Relaxed crystal structures

Mo3Al2Si4 (C2), relaxed in PBEsol:
{"group": "C2", "cell": {"a": 4.671, "b": 8.124, "c": 6.534, "beta": 90.16}, "sites": [["Mo", "2a", 0, 0, 0], ["Mo", "4c", 0.2491, 0.7455, 0.3241], ["Al", "4c", 0.2436, 0.4151, 0.3384], ["Si", "2a", 0, 0.3394, 0], ["Si", "2a", 0, 0.6586, 0], ["Si", "4c", 0.2472, 0.5822, 0.6678]]}

Ca3Be2Si4 (C2/m), relaxed in r2SCAN:
{"group": "C2/m", "cell": {"a": 11.057, "b": 3.931, "c": 8.062, "beta": 95.26}, "sites": [["Ca", "2a", 0, 0, 0], ["Ca", "4i", 0.3385, 0, 0.3356], ["Be", "4i", 0.3894, 0, 0.7171], ["Si", "4i", 0.06, 0, 0.3831], ["Si", "4i", 0.2835, 0, 0.9351]]}

Ca3Be2Si4 (P-62m), relaxed in r2SCAN:
{"group": "P-62m", "cell": {"a": 6.798, "c": 4.362}, "sites": [["Ca", "3g", 0.6711, 0, 0.5], ["Be", "2c", "1/3", "2/3", 0], ["Si", "1a", 0, 0, 0], ["Si", "3f", 0.3467, 0, 0]]}

Tc3Al2Si4 (C2), relaxed in r2SCAN:
{"group": "C2", "cell": {"a": 4.545, "b": 7.935, "c": 6.58, "beta": 88.11}, "sites": [["Tc", "2a", 0, 0, 0], ["Tc", "4c", 0.2312, 0.7401, 0.32], ["Al", "4c", 0.2311, 0.4118, 0.3393], ["Si", "2a", 0, 0.3341, 0], ["Si", "2a", 0, 0.6618, 0], ["Si", "4c", 0.2696, 0.581, 0.6659]]}
